Relaxed point defects in CrW3Si4Tc8 (Pm-3m)

Each is one defect in a periodic cell, named by the atoms that it adds and removes. Nearby atoms may have rearranged, and its site needn't be the most stable one. Unless it was free, the lattice is the bulk crystal's, which may come from another functional.

One interstitial H atom (Cr2HSi8Tc16W6), relaxed in r2SCAN with the lattice free:
33
Lattice="0.0065 6.0494 6.0426 0.0065 6.0494 -6.0426 -6.0582 6.0429 0" pbc="T T T"
Tc -1.474 7.581 -4.526
Tc -4.529 10.6 -4.542
W -3.012 6.054 -3.021
W -6.021 9.078 -3.035
Si -3.016 9.083 -3.031
Si -6.041 12.104 -3.029
Tc -1.497 4.549 -1.514
Tc -4.532 7.559 -1.509
Tc -1.502 7.578 -1.52
Tc -4.542 10.604 -1.507
Tc -1.482 10.6 -1.511
Tc -4.531 13.599 -1.498
W -3.017 3.035 -0.004
Cr -6.036 6.056 -0.004
Si -3.015 6.054 -0.004
Cr -0.113 6.104 -0.004
Si -6.051 9.057 -0.004
W -3.001 9.064 -0.004
H -4.551 11.59 -0.004
Si -2.792 12.162 -0.004
Si -6.034 15.129 -0.004
Tc -1.497 4.549 1.506
Tc -4.532 7.559 1.501
Tc -1.502 7.578 1.512
Tc -4.542 10.604 1.499
Tc -1.482 10.6 1.503
Tc -4.531 13.599 1.49
W -3.012 6.054 3.013
W -6.021 9.078 3.028
Si -3.016 9.083 3.024
Si -6.041 12.104 3.021
Tc -1.474 7.581 4.518
Tc -4.529 10.6 4.535
